Relaxed structures from a DFT study of these cases:
- a 2-atom Ni cluster on monolayer MoS2
- a single Ni adatom on monolayer MoS2
- a 3-atom Ni cluster on monolayer MoS2
- a 4-atom Ni cluster on monolayer MoS2
- a 5-atom Ni cluster on monolayer MoS2
- a 6-atom Ni cluster on monolayer MoS2

They can include metastable forms and reference structures, such as a clean host or a free molecule. Learned potentials proposed many of the starting structures, and made any amorphous part.

A slab (Mo16NiS32), relaxed in r2SCAN+rVV10:
49
Lattice="12.6896 0 0 6.3448 10.9895 0 0 0 21.6" pbc="T T F"
S 1.586 0.918 1.991
S 4.761 0.917 1.994
S 7.929 0.917 1.994
S 11.103 0.918 1.991
S 3.173 3.663 1.999
S 6.345 3.661 1.994
S 9.516 3.663 1.999
S 12.69 3.667 2.012
S 4.756 6.409 1.991
S 7.933 6.409 1.991
S 11.107 6.409 2.012
S 14.272 6.409 2.012
S 6.345 9.158 1.99
S 9.52 9.156 1.991
S 12.69 9.159 1.999
S 15.86 9.157 1.991
Mo 0 0 3.546
Mo 3.172 -0.001 3.546
Mo 9.518 -0.001 3.546
Mo 6.345 5.496 3.546
Mo 12.69 5.495 3.544
Mo 4.758 8.242 3.547
Mo 7.931 8.242 3.547
Mo 6.345 0.002 3.554
Mo 1.596 2.743 3.557
Mo 4.76 2.747 3.554
Mo 7.93 2.747 3.554
Mo 11.093 2.743 3.556
Mo 3.182 5.488 3.557
Mo 9.508 5.489 3.556
Mo 11.104 8.253 3.557
Mo 14.275 8.253 3.557
S 1.589 0.906 5.105
S 4.756 0.915 5.107
S 7.933 0.915 5.106
S 11.101 0.907 5.105
S 3.177 3.66 5.113
S 6.345 3.666 5.106
S 9.513 3.661 5.113
S 4.768 6.412 5.105
S 7.922 6.412 5.105
S 6.345 9.158 5.101
S 9.51 9.165 5.105
S 12.689 9.164 5.113
S 15.868 9.165 5.105
S 12.689 3.602 5.164
S 11.05 6.441 5.164
S 14.329 6.441 5.165
Ni 12.69 5.495 6.069

A slab (Mo16NiS32), relaxed in PBEsol:
49
Lattice="12.5632 0 0 6.2816 10.8801 0 0 0 21.3849" pbc="T T F"
S 1.57 0.91 1.952
S 4.714 0.908 1.955
S 7.85 0.908 1.956
S 10.992 0.91 1.952
S 3.14 3.627 1.962
S 6.282 3.624 1.956
S 9.423 3.627 1.961
S 12.564 3.633 1.976
S 4.708 6.345 1.953
S 7.855 6.345 1.952
S 10.998 6.344 1.976
S 14.128 6.344 1.976
S 6.282 9.066 1.951
S 9.425 9.064 1.953
S 12.563 9.066 1.961
S 15.701 9.065 1.953
Mo 0 0 3.51
Mo 3.14 -0.001 3.509
Mo 6.282 0.001 3.518
Mo 9.423 -0.001 3.51
Mo 1.58 2.715 3.523
Mo 4.712 2.719 3.518
Mo 7.851 2.72 3.518
Mo 10.983 2.715 3.522
Mo 3.15 5.434 3.523
Mo 6.282 5.441 3.509
Mo 9.413 5.434 3.522
Mo 12.563 5.44 3.516
Mo 4.711 8.16 3.51
Mo 7.852 8.16 3.51
Mo 10.993 8.171 3.523
Mo 14.133 8.171 3.523
S 1.574 0.895 5.072
S 4.709 0.905 5.072
S 7.854 0.906 5.073
S 10.99 0.896 5.072
S 3.145 3.624 5.08
S 6.282 3.629 5.072
S 9.418 3.624 5.08
S 12.563 3.558 5.131
S 4.723 6.35 5.072
S 7.841 6.35 5.072
S 10.933 6.381 5.131
S 14.193 6.381 5.131
S 6.282 9.067 5.068
S 9.414 9.075 5.072
S 12.563 9.072 5.08
S 15.712 9.075 5.072
Ni 12.563 5.44 6.044

A slab (Mo16NiS32), relaxed in rev-vdW-DF2:
49
Lattice="12.6803 0 0 6.3402 10.9815 0 0 0 21.5842" pbc="T T F"
S 1.584 0.92 1.975
S 4.759 0.917 1.978
S 7.923 0.917 1.979
S 11.095 0.919 1.975
S 3.169 3.661 1.985
S 6.34 3.657 1.979
S 9.511 3.661 1.984
S 12.681 3.667 2.002
S 4.751 6.404 1.976
S 7.929 6.404 1.975
S 11.101 6.404 2.002
S 14.26 6.403 2.003
S 9.514 9.148 1.975
S 15.847 9.149 1.976
S 6.34 9.151 1.974
S 12.68 9.15 1.985
Mo 0 0 3.542
Mo 3.169 -0.001 3.539
Mo 9.511 -0.001 3.541
Mo 6.34 5.492 3.541
Mo 4.755 8.236 3.542
Mo 7.925 8.236 3.542
Mo 6.34 0.001 3.55
Mo 1.595 2.74 3.557
Mo 4.756 2.745 3.551
Mo 7.924 2.745 3.551
Mo 11.085 2.74 3.555
Mo 3.18 5.485 3.557
Mo 9.5 5.485 3.555
Mo 12.68 5.491 3.552
Mo 11.095 8.248 3.557
Mo 14.265 8.248 3.557
S 1.589 0.901 5.113
S 4.752 0.913 5.114
S 7.928 0.914 5.114
S 11.092 0.903 5.114
S 3.176 3.657 5.123
S 6.34 3.664 5.114
S 9.505 3.658 5.122
S 4.768 6.409 5.114
S 7.913 6.409 5.113
S 6.34 9.152 5.109
S 9.5 9.162 5.114
S 12.681 9.158 5.123
S 15.86 9.16 5.114
S 12.68 3.59 5.174
S 11.034 6.44 5.174
S 14.326 6.441 5.174
Ni 12.68 5.49 6.108

A slab (Mo16Ni2S32), relaxed in r2SCAN+rVV10:
50
Lattice="12.6896 0 0 6.3448 10.9895 0 0 0 21.6" pbc="T T F"
S 1.587 0.916 2.007
S 4.756 0.917 2.005
S 7.927 0.918 1.989
S 11.102 0.917 1.986
S 3.174 3.664 1.997
S 6.342 3.665 1.994
S 9.514 3.666 1.99
S 12.69 3.662 1.987
S 4.759 6.409 1.997
S 7.929 6.412 2.006
S 11.102 6.404 1.988
S 14.279 6.409 1.99
S 6.346 9.157 2.007
S 9.515 9.159 2.014
S 12.695 9.162 1.988
S 15.864 9.158 1.987
Mo 3.173 0.009 3.538
Mo 9.514 0.002 3.542
Mo 7.929 2.748 3.548
Mo 11.1 2.748 3.543
Mo 12.69 5.492 3.543
Mo 7.923 8.236 3.538
Mo 11.127 8.228 3.549
Mo 14.278 8.243 3.543
Mo 12.679 0.006 3.554
Mo 4.757 2.755 3.555
Mo 14.276 2.759 3.553
Mo 6.336 5.491 3.556
Mo 9.523 5.491 3.554
Mo 15.86 5.495 3.553
Mo 17.437 8.236 3.553
Mo 12.695 10.986 3.553
S 7.938 0.917 5.102
S 11.089 0.925 5.099
S 3.17 3.667 5.11
S 6.347 3.662 5.107
S 9.52 3.657 5.102
S 12.685 3.67 5.1
S 4.753 6.41 5.109
S 11.114 6.4 5.103
S 14.274 6.412 5.1
S 12.704 9.155 5.102
S 15.854 9.161 5.1
S 1.538 0.947 5.152
S 4.801 0.943 5.163
S 7.929 6.361 5.163
S 9.596 9.113 5.188
S 6.294 9.185 5.153
Ni 7.935 8.268 6.095
Ni 9.496 10.973 6.095

A slab (Mo16Ni2S32, net moment 2 μB), relaxed in r2SCAN+rVV10:
50
Lattice="12.6896 0 0 6.3448 10.9895 0 0 0 21.6" pbc="T T F"
S 1.585 0.917 1.988
S 4.759 0.922 1.991
S 7.931 0.922 1.991
S 11.105 0.917 1.988
S 3.174 3.664 1.995
S 6.345 3.684 2.025
S 9.516 3.664 1.995
S 12.69 3.662 1.988
S 4.776 6.4 2.025
S 7.913 6.4 2.025
S 11.098 6.408 1.991
S 14.282 6.408 1.991
S 6.345 9.157 1.995
S 9.512 9.154 1.991
S 12.69 9.158 1.991
S 15.867 9.154 1.991
Mo 3.172 0 3.543
Mo 6.345 0.002 3.546
Mo 9.518 0 3.543
Mo 12.69 0.003 3.547
Mo 11.106 2.746 3.547
Mo 14.273 2.746 3.547
Mo 12.689 5.494 3.543
Mo 11.102 8.241 3.546
Mo 14.277 8.241 3.546
Mo 4.746 2.748 3.555
Mo 7.944 2.748 3.555
Mo 3.166 5.483 3.555
Mo 6.345 5.495 3.593
Mo 9.523 5.483 3.555
Mo 4.766 8.253 3.555
Mo 7.924 8.253 3.555
S 1.586 0.916 5.101
S 4.754 0.907 5.102
S 7.936 0.907 5.103
S 11.104 0.916 5.101
S 3.162 3.657 5.114
S 9.528 3.657 5.115
S 12.69 3.663 5.101
S 11.113 6.411 5.102
S 14.266 6.411 5.102
S 6.345 9.171 5.114
S 9.522 9.166 5.102
S 12.69 9.158 5.099
S 15.857 9.166 5.103
S 6.345 3.595 5.169
S 4.7 6.445 5.169
S 7.99 6.445 5.169
Ni 6.345 5.495 6.202
Ni 6.346 5.494 8.388

A slab (Mo16Ni2S32), relaxed in PBEsol:
50
Lattice="12.5632 0 0 6.2816 10.8801 0 0 0 21.3849" pbc="T T F"
S 7.848 0.909 1.95
S 10.991 0.908 1.946
S 12.563 3.624 1.947
S 10.99 6.341 1.947
S 14.136 6.346 1.949
S 12.567 9.071 1.947
S 15.706 9.067 1.947
S 1.573 0.904 1.97
S 4.706 0.908 1.969
S 3.143 3.626 1.958
S 6.277 3.629 1.956
S 9.419 3.629 1.95
S 4.713 6.345 1.958
S 7.848 6.35 1.97
S 6.285 9.066 1.971
S 9.42 9.068 1.98
Mo 3.142 0.009 3.51
Mo 9.42 0.002 3.506
Mo 12.552 0.006 3.52
Mo 4.71 2.728 3.522
Mo 7.85 2.721 3.511
Mo 10.99 2.721 3.507
Mo 14.134 2.732 3.517
Mo 3.14 5.44 3.515
Mo 6.274 5.437 3.522
Mo 9.428 5.437 3.518
Mo 12.563 5.437 3.505
Mo 11.018 8.146 3.515
Mo 7.845 8.155 3.51
Mo 14.136 8.161 3.506
Mo 17.264 8.154 3.517
Mo 12.569 10.877 3.517
S 1.514 0.942 5.119
S 4.76 0.936 5.132
S 7.859 0.908 5.069
S 10.976 0.916 5.068
S 3.138 3.632 5.077
S 6.284 3.625 5.077
S 9.424 3.62 5.07
S 12.557 3.634 5.067
S 4.705 6.347 5.077
S 7.851 6.29 5.132
S 11.004 6.334 5.07
S 14.131 6.348 5.065
S 9.508 9.018 5.148
S 6.223 9.098 5.12
S 12.579 9.065 5.07
S 15.695 9.069 5.067
Ni 7.854 8.185 6.068
Ni 9.401 10.866 6.068

A slab (Mo16Ni2S32), relaxed in rev-vdW-DF2:
50
Lattice="12.6803 0 0 6.3402 10.9815 0 0 0 21.5842" pbc="T T F"
S 1.588 0.912 1.995
S 4.75 0.916 1.993
S 7.922 0.917 1.972
S 11.094 0.917 1.97
S 3.172 3.659 1.98
S 6.336 3.663 1.977
S 9.508 3.663 1.973
S 12.68 3.659 1.97
S 4.757 6.404 1.98
S 7.922 6.41 1.994
S 11.093 6.401 1.971
S 14.268 6.405 1.972
S 6.344 9.15 1.996
S 9.506 9.153 2.007
S 12.684 9.155 1.971
S 15.851 9.152 1.97
Mo 3.171 0.01 3.545
Mo 9.508 0.002 3.538
Mo 7.924 2.746 3.542
Mo 11.093 2.746 3.54
Mo 14.265 2.758 3.549
Mo 12.681 5.488 3.538
Mo 15.849 5.491 3.547
Mo 7.917 8.23 3.546
Mo 11.121 8.222 3.547
Mo 14.268 8.237 3.54
Mo 17.424 8.23 3.549
Mo 12.687 10.978 3.549
Mo 12.669 0.007 3.553
Mo 4.755 2.754 3.553
Mo 6.332 5.487 3.554
Mo 9.517 5.487 3.551
S 7.933 0.917 5.111
S 11.078 0.924 5.11
S 3.167 3.666 5.117
S 6.344 3.658 5.117
S 9.512 3.653 5.111
S 12.675 3.668 5.109
S 4.748 6.406 5.117
S 11.107 6.394 5.112
S 14.264 6.406 5.107
S 12.696 9.149 5.112
S 15.842 9.154 5.109
S 4.807 0.947 5.173
S 1.529 0.952 5.163
S 7.923 6.345 5.174
S 9.593 9.103 5.195
S 6.28 9.181 5.163
Ni 7.925 8.258 6.132
Ni 9.492 10.971 6.132

A slab (Mo16Ni2S32, net moment 2 μB), relaxed in PBEsol:
50
Lattice="12.5632 0 0 6.2816 10.8801 0 0 0 21.3849" pbc="T T F"
S 1.57 0.907 1.946
S 10.994 0.908 1.947
S 12.563 3.625 1.947
S 4.712 0.915 1.952
S 7.851 0.915 1.953
S 3.143 3.629 1.956
S 9.42 3.628 1.956
S 6.282 3.653 1.992
S 4.736 6.332 1.992
S 7.829 6.333 1.992
S 10.985 6.344 1.953
S 14.142 6.344 1.951
S 6.281 9.064 1.956
S 9.416 9.062 1.952
S 12.563 9.067 1.951
S 15.711 9.061 1.951
Mo 3.14 0.001 3.505
Mo 6.281 0.003 3.509
Mo 9.424 0 3.504
Mo 12.564 0.004 3.509
Mo 4.696 2.723 3.52
Mo 7.866 2.723 3.523
Mo 10.995 2.719 3.51
Mo 14.131 2.718 3.509
Mo 3.137 5.429 3.521
Mo 9.427 5.427 3.523
Mo 12.564 5.439 3.505
Mo 4.719 8.169 3.521
Mo 7.842 8.171 3.52
Mo 10.991 8.159 3.509
Mo 14.136 8.159 3.508
Mo 6.284 5.439 3.571
S 1.57 0.907 5.066
S 4.706 0.897 5.069
S 7.858 0.895 5.069
S 10.993 0.906 5.066
S 6.281 3.548 5.14
S 3.127 3.619 5.083
S 9.436 3.619 5.084
S 12.564 3.626 5.066
S 11.006 6.347 5.069
S 14.123 6.348 5.069
S 4.642 6.386 5.146
S 7.92 6.387 5.14
S 6.281 9.083 5.083
S 9.428 9.076 5.069
S 12.563 9.067 5.065
S 15.697 9.075 5.069
Ni 6.29 5.435 6.184
Ni 6.392 5.376 8.343

A slab (Mo16Ni2S32, net moment 2 μB), relaxed in rev-vdW-DF2:
50
Lattice="12.6803 0 0 6.3402 10.9815 0 0 0 21.5842" pbc="T T F"
S 1.583 0.916 1.971
S 4.756 0.924 1.974
S 7.924 0.924 1.974
S 11.098 0.917 1.971
S 3.172 3.662 1.98
S 6.34 3.685 2.017
S 9.508 3.662 1.98
S 12.68 3.658 1.971
S 4.776 6.394 2.018
S 7.904 6.394 2.017
S 11.087 6.402 1.974
S 14.274 6.402 1.974
S 6.34 9.149 1.98
S 9.503 9.146 1.974
S 15.858 9.146 1.974
S 12.68 9.151 1.973
Mo 3.169 0.001 3.536
Mo 6.34 0.002 3.54
Mo 9.511 0.001 3.536
Mo 12.68 0.003 3.543
Mo 11.098 2.744 3.543
Mo 14.263 2.744 3.543
Mo 12.68 5.489 3.536
Mo 11.094 8.235 3.54
Mo 14.267 8.235 3.54
Mo 4.74 2.747 3.555
Mo 7.94 2.747 3.555
Mo 3.164 5.478 3.555
Mo 6.34 5.491 3.605
Mo 9.517 5.478 3.555
Mo 4.763 8.248 3.555
Mo 7.917 8.248 3.554
S 1.586 0.915 5.108
S 4.75 0.902 5.111
S 7.93 0.903 5.111
S 11.095 0.915 5.108
S 3.157 3.653 5.126
S 9.524 3.653 5.126
S 12.68 3.661 5.108
S 11.109 6.408 5.111
S 14.252 6.408 5.111
S 6.34 9.167 5.126
S 9.518 9.162 5.111
S 12.68 9.151 5.107
S 15.842 9.162 5.111
S 6.34 3.581 5.181
S 4.686 6.445 5.181
S 7.994 6.446 5.181
Ni 6.341 5.49 6.261
Ni 6.346 5.488 8.444

A slab (Mo16Ni3S32), relaxed in r2SCAN+rVV10:
51
Lattice="12.6896 0 0 6.3448 10.9895 0 0 0 21.6" pbc="T T F"
S 1.587 0.92 1.994
S 4.772 0.923 2.004
S 7.93 0.92 2.01
S 11.09 0.923 2.004
S 3.187 3.664 1.984
S 6.348 3.661 2.009
S 9.513 3.661 2.008
S 12.675 3.665 1.983
S 4.765 6.396 1.983
S 7.931 6.395 2.004
S 11.098 6.397 1.984
S 14.275 6.409 1.979
S 6.342 9.157 1.993
S 9.521 9.156 1.994
S 12.697 9.171 1.984
S 15.854 9.172 1.982
Mo 3.185 0.008 3.521
Mo 12.676 0.008 3.52
Mo 14.276 2.78 3.537
Mo 3.174 5.495 3.539
Mo 12.689 5.495 3.54
Mo 7.931 8.227 3.52
Mo 11.131 8.226 3.537
Mo 14.276 8.243 3.537
Mo 17.421 8.226 3.535
Mo 7.931 2.748 3.57
Mo 4.759 2.752 3.565
Mo 11.103 2.752 3.564
Mo 6.341 5.492 3.565
Mo 9.521 5.492 3.564
Mo 12.693 10.988 3.565
Mo 15.858 10.988 3.565
S 7.931 0.913 5.123
S 1.586 0.999 5.138
S 3.168 3.679 5.102
S 6.342 3.664 5.123
S 9.52 3.665 5.123
S 12.693 3.678 5.103
S 4.743 6.408 5.102
S 11.118 6.406 5.103
S 14.276 6.412 5.092
S 6.273 9.116 5.137
S 9.589 9.117 5.138
S 12.702 9.145 5.102
S 15.851 9.145 5.101
S 4.779 0.928 5.178
S 11.083 0.929 5.177
S 7.932 6.386 5.177
Ni 7.931 8.336 6.12
Ni 6.426 10.942 6.12
Ni 9.435 10.942 6.121

A slab (Mo16Ni3S32, net moment 2 μB), relaxed in r2SCAN+rVV10:
51
Lattice="12.6896 0 0 6.3448 10.9895 0 0 0 21.6" pbc="T T F"
S 1.586 0.905 1.993
S 4.764 0.91 2.019
S 7.931 0.906 2.021
S 11.098 0.909 2.018
S 6.347 3.649 2.002
S 9.514 3.65 2.002
S 3.196 3.671 1.969
S 12.666 3.671 1.968
S 4.765 6.415 1.98
S 7.931 6.404 1.987
S 11.096 6.414 1.98
S 14.276 6.423 1.98
S 6.346 9.158 2.004
S 9.516 9.158 2.004
S 12.693 9.17 2.002
S 15.859 9.17 2.002
Mo 14.276 2.791 3.506
Mo 3.176 5.5 3.531
Mo 6.345 5.491 3.545
Mo 9.518 5.491 3.545
Mo 12.686 5.5 3.53
Mo 11.115 8.236 3.546
Mo 17.436 8.236 3.547
Mo 9.526 10.987 3.545
Mo 19.027 10.986 3.545
Mo 4.754 2.75 3.562
Mo 7.931 2.742 3.567
Mo 11.109 2.749 3.561
Mo 7.931 8.226 3.554
Mo 14.276 8.244 3.553
Mo 12.689 10.983 3.579
Mo 15.863 10.983 3.579
S 7.931 0.915 5.132
S 1.586 1.018 5.095
S 3.163 3.684 5.091
S 6.342 3.669 5.112
S 9.52 3.669 5.112
S 12.699 3.684 5.09
S 4.753 6.403 5.098
S 7.931 6.389 5.105
S 11.109 6.403 5.098
S 14.275 6.405 5.09
S 6.339 9.102 5.142
S 9.523 9.102 5.142
S 12.691 9.142 5.119
S 15.86 9.143 5.119
S 4.773 0.934 5.192
S 11.089 0.934 5.192
Ni 6.474 10.977 6.174
Ni 9.388 10.977 6.175
Ni 7.931 10.63 7.971

A slab (Mo16Ni3S32), relaxed in PBEsol:
51
Lattice="12.5632 0 0 6.2816 10.8801 0 0 0 21.3849" pbc="T T F"
S 3.157 3.626 1.944
S 12.548 3.628 1.944
S 4.721 6.332 1.944
S 10.986 6.333 1.944
S 14.133 6.344 1.938
S 12.568 9.083 1.943
S 15.698 9.084 1.942
S 1.57 0.909 1.962
S 4.723 0.912 1.967
S 7.852 0.91 1.971
S 10.981 0.911 1.967
S 6.286 3.626 1.971
S 9.418 3.624 1.969
S 7.85 6.334 1.967
S 6.281 9.066 1.962
S 9.425 9.066 1.963
Mo 3.155 0.008 3.494
Mo 6.285 -0.001 3.531
Mo 9.419 -0.001 3.531
Mo 12.549 0.008 3.494
Mo 4.712 2.723 3.528
Mo 7.852 2.72 3.533
Mo 10.992 2.723 3.527
Mo 14.133 2.754 3.502
Mo 3.142 5.439 3.501
Mo 6.279 5.438 3.531
Mo 9.425 5.438 3.528
Mo 12.562 5.439 3.503
Mo 7.852 8.144 3.494
Mo 11.022 8.143 3.503
Mo 17.246 8.143 3.5
Mo 14.134 8.162 3.496
S 4.738 0.924 5.145
S 7.852 0.906 5.091
S 10.966 0.925 5.145
S 1.57 1 5.1
S 3.138 3.643 5.068
S 6.279 3.626 5.09
S 9.425 3.628 5.089
S 12.565 3.642 5.068
S 4.694 6.343 5.068
S 7.854 6.315 5.145
S 11.007 6.341 5.069
S 14.135 6.35 5.054
S 6.201 9.02 5.099
S 9.503 9.02 5.1
S 12.579 9.054 5.068
S 15.69 9.053 5.067
Ni 7.852 8.252 6.092
Ni 6.361 10.834 6.092
Ni 9.342 10.834 6.093

A slab (Mo16Ni3S32), relaxed in rev-vdW-DF2:
51
Lattice="12.6803 0 0 6.3402 10.9815 0 0 0 21.5842" pbc="T T F"
S 1.585 0.915 1.991
S 4.766 0.919 1.992
S 7.925 0.914 1.991
S 11.084 0.918 1.991
S 3.184 3.661 1.967
S 6.341 3.662 1.989
S 9.508 3.66 1.987
S 12.667 3.664 1.967
S 4.764 6.391 1.967
S 7.923 6.395 1.991
S 11.091 6.393 1.968
S 14.264 6.401 1.962
S 6.342 9.152 1.989
S 9.511 9.151 1.991
S 12.684 9.167 1.966
S 15.845 9.169 1.965
Mo 3.185 0.009 3.532
Mo 12.666 0.009 3.531
Mo 14.265 2.779 3.535
Mo 3.171 5.49 3.534
Mo 12.68 5.49 3.538
Mo 7.925 8.219 3.532
Mo 11.124 8.219 3.536
Mo 14.266 8.237 3.527
Mo 17.407 8.22 3.532
Mo 7.925 2.745 3.557
Mo 4.756 2.75 3.559
Mo 11.094 2.75 3.557
Mo 6.336 5.487 3.563
Mo 9.514 5.487 3.558
Mo 12.685 10.98 3.562
Mo 15.846 10.98 3.563
S 7.925 0.918 5.13
S 1.585 1.007 5.15
S 3.168 3.677 5.11
S 6.341 3.658 5.129
S 9.511 3.66 5.127
S 12.681 3.674 5.111
S 4.738 6.403 5.11
S 11.109 6.4 5.111
S 14.267 6.411 5.097
S 6.26 9.105 5.148
S 9.589 9.106 5.15
S 12.697 9.137 5.109
S 15.836 9.135 5.108
S 4.788 0.936 5.185
S 11.062 0.938 5.185
S 7.927 6.366 5.185
Ni 7.925 8.32 6.159
Ni 6.412 10.94 6.159
Ni 9.438 10.94 6.159

A slab (Mo16Ni3S32, net moment 1.5 μB), relaxed in PBEsol:
51
Lattice="12.5632 0 0 6.2816 10.8801 0 0 0 21.3849" pbc="T T F"
S 3.165 3.633 1.929
S 12.539 3.632 1.928
S 7.853 6.342 1.949
S 4.719 6.354 1.94
S 10.983 6.353 1.94
S 14.134 6.359 1.937
S 1.57 0.894 1.965
S 4.712 0.898 1.983
S 7.852 0.896 1.98
S 10.992 0.897 1.983
S 6.282 3.612 1.961
S 9.422 3.614 1.962
S 6.283 9.072 1.971
S 9.421 9.072 1.971
S 12.564 9.079 1.961
S 15.704 9.079 1.961
Mo 4.705 2.722 3.526
Mo 7.852 2.715 3.527
Mo 10.999 2.722 3.525
Mo 14.134 2.766 3.472
Mo 3.145 5.446 3.492
Mo 6.281 5.437 3.507
Mo 9.423 5.437 3.509
Mo 12.559 5.446 3.49
Mo 7.852 8.146 3.522
Mo 11.006 8.155 3.512
Mo 14.134 8.161 3.513
Mo 17.261 8.155 3.513
Mo 9.428 10.877 3.523
Mo 12.563 10.872 3.542
Mo 15.705 10.872 3.542
Mo 18.839 10.877 3.523
S 7.852 0.908 5.095
S 1.571 1.018 5.067
S 3.132 3.65 5.058
S 6.28 3.634 5.077
S 9.424 3.633 5.077
S 12.572 3.65 5.057
S 4.704 6.336 5.064
S 7.851 6.323 5.073
S 11.002 6.337 5.064
S 14.133 6.341 5.053
S 6.276 8.999 5.115
S 9.429 8.999 5.115
S 12.568 9.05 5.085
S 15.699 9.051 5.085
S 4.737 0.928 5.158
S 10.967 0.929 5.158
Ni 6.4 10.862 6.143
Ni 9.304 10.862 6.143
Ni 7.852 10.516 7.851

A slab (Mo16Ni3S32, net moment 1.8 μB), relaxed in rev-vdW-DF2:
51
Lattice="12.6803 0 0 6.3402 10.9815 0 0 0 21.5842" pbc="T T F"
S 1.585 0.901 1.992
S 4.755 0.906 2.01
S 7.925 0.902 2.003
S 11.096 0.905 2.01
S 6.339 3.645 1.984
S 9.511 3.647 1.984
S 3.195 3.665 1.951
S 12.656 3.664 1.95
S 4.762 6.415 1.962
S 7.927 6.405 1.971
S 11.086 6.414 1.962
S 14.266 6.418 1.959
S 6.341 9.158 1.997
S 9.508 9.158 1.997
S 12.68 9.164 1.984
S 15.851 9.164 1.984
Mo 14.265 2.792 3.502
Mo 3.174 5.496 3.522
Mo 6.339 5.488 3.537
Mo 9.511 5.488 3.539
Mo 12.677 5.496 3.52
Mo 11.11 8.231 3.545
Mo 14.265 8.237 3.544
Mo 17.421 8.231 3.546
Mo 4.748 2.748 3.56
Mo 7.925 2.74 3.557
Mo 11.102 2.748 3.559
Mo 7.925 8.222 3.556
Mo 9.516 10.978 3.561
Mo 12.681 10.972 3.576
Mo 15.85 10.972 3.576
Mo 19.015 10.978 3.561
S 7.925 0.918 5.137
S 1.585 1.028 5.111
S 3.16 3.685 5.1
S 6.341 3.67 5.118
S 9.51 3.668 5.118
S 12.69 3.686 5.099
S 4.748 6.393 5.104
S 7.924 6.38 5.115
S 11.105 6.394 5.104
S 14.264 6.4 5.092
S 12.687 9.133 5.127
S 15.844 9.134 5.127
S 4.784 0.937 5.201
S 11.067 0.938 5.201
S 6.333 9.081 5.159
S 9.518 9.08 5.159
Ni 6.46 10.961 6.216
Ni 9.39 10.961 6.216
Ni 7.925 10.626 7.957

A slab (Mo16Ni4S32), relaxed in r2SCAN+rVV10:
52
Lattice="12.6896 0 0 6.3448 10.9895 0 0 0 21.6" pbc="T T F"
S 1.601 0.928 1.992
S 4.75 0.927 1.99
S 7.914 0.918 1.986
S 11.107 0.913 1.98
S 3.18 3.666 2.007
S 6.336 3.668 2.008
S 9.507 3.676 1.986
S 12.714 3.678 1.992
S 4.759 6.403 2.008
S 7.917 6.413 1.99
S 11.117 6.412 1.987
S 14.282 6.407 2.004
S 6.341 9.14 1.994
S 12.693 9.146 1.987
S 15.861 9.131 1.993
S 9.515 9.159 1.992
Mo 7.921 2.752 3.524
Mo 11.116 2.776 3.503
Mo 9.516 5.524 3.54
Mo 11.104 8.241 3.545
Mo 6.372 10.974 3.508
Mo 9.523 10.987 3.55
Mo 12.663 10.976 3.54
Mo 15.843 10.965 3.503
Mo 4.757 2.745 3.568
Mo 1.593 2.755 3.564
Mo 3.174 5.492 3.566
Mo 6.346 5.496 3.568
Mo 12.693 5.5 3.561
Mo 4.755 8.232 3.565
Mo 7.935 8.24 3.552
Mo 14.273 8.236 3.56
S 4.755 0.907 5.109
S 7.868 0.867 5.144
S 11.108 0.915 5.072
S 3.177 3.666 5.122
S 9.529 3.743 5.144
S 4.758 6.405 5.121
S 7.938 6.419 5.108
S 11.104 6.423 5.102
S 14.275 6.412 5.119
S 9.52 9.157 5.102
S 12.679 9.151 5.101
S 1.625 0.933 5.151
S 6.33 3.672 5.179
S 12.709 3.675 5.162
S 6.349 9.118 5.153
S 15.86 9.136 5.163
Ni 12.646 0.028 6.112
Ni 9.546 0.089 6.141
Ni 8.019 2.698 6.123
Ni 11.041 2.68 6.141

A slab (Mo16Ni4S32), relaxed in r2SCAN+rVV10:
52
Lattice="12.6896 0 0 6.3448 10.9895 0 0 0 21.6" pbc="T T F"
S 1.579 0.936 1.978
S 4.761 0.917 1.994
S 7.928 0.918 1.995
S 11.111 0.937 1.977
S 3.163 3.668 2.014
S 6.345 3.66 1.995
S 9.528 3.669 2.013
S 12.69 3.669 2.022
S 4.737 6.407 1.977
S 7.953 6.407 1.977
S 11.109 6.408 2.021
S 14.271 6.408 2.021
S 9.53 9.141 1.978
S 12.69 9.147 2.014
S 15.848 9.141 1.978
S 6.345 9.158 1.971
Mo 12.689 0.002 3.528
Mo 4.745 2.755 3.538
Mo 7.944 2.755 3.538
Mo 6.345 5.532 3.522
Mo 7.932 8.241 3.528
Mo 17.446 8.241 3.528
Mo 9.485 10.971 3.522
Mo 12.689 10.974 3.538
Mo 15.894 10.971 3.522
Mo 1.585 2.744 3.571
Mo 11.104 2.744 3.572
Mo 3.175 5.497 3.571
Mo 9.514 5.497 3.571
Mo 12.689 5.494 3.582
Mo 11.1 8.243 3.571
Mo 14.278 8.243 3.572
S 1.572 0.897 5.097
S 4.681 0.871 5.113
S 8.01 0.871 5.113
S 11.117 0.896 5.098
S 12.691 3.656 5.13
S 6.345 3.754 5.113
S 4.768 6.433 5.098
S 7.922 6.431 5.098
S 11.097 6.415 5.129
S 14.283 6.414 5.13
S 6.344 9.158 5.077
S 9.494 9.156 5.097
S 15.886 9.155 5.098
S 3.156 3.673 5.19
S 9.534 3.674 5.189
S 12.69 9.138 5.19
Ni 6.345 0.137 6.181
Ni 4.878 2.679 6.181
Ni 7.813 2.679 6.179
Ni 6.347 1.832 7.785
